Relaxed structures: Ag3Sn with Au on 4 of 18 Ag sites and Sb on 1 of 6 Sn sites

The cell and atoms relaxed within their starting symmetry. The learned potential PET-MAD chose the sites of any additives.

The crystal (Ag14Au4SbSn5), relaxed in r2SCAN:
24
Lattice="7.1468 -0.0324 0.0497 3.2523 6.929 -0.0145 0.6357 1.5288 9.1597" pbc="T T T"
Ag 4.587 5.062 0.291
Au 2.346 3.152 0.496
Sb 6.546 2.827 1.082
Ag 4.178 0.967 1.282
Ag 1.345 0.655 1.83
Sn 9.391 5.723 2.04
Ag 6.466 5.44 2.553
Ag 4.167 3.567 2.771
Ag 8.478 3.218 3.378
Au 6.167 1.322 3.656
Sn 3.281 1.059 4.161
Ag 4.18 6.134 4.28
Ag 8.452 5.752 4.871
Sn 6.085 3.911 5.087
Au 3.213 3.632 5.584
Ag 0.911 1.765 5.827
Ag 5.241 1.378 6.453
Au 6.168 6.471 6.638
Sn 3.301 6.131 7.128
Ag 8.063 4.301 7.361
Ag 5.251 3.952 7.926
Sn 2.893 2.151 8.108
Ag 7.119 1.796 8.666
Ag 8.086 6.881 8.899
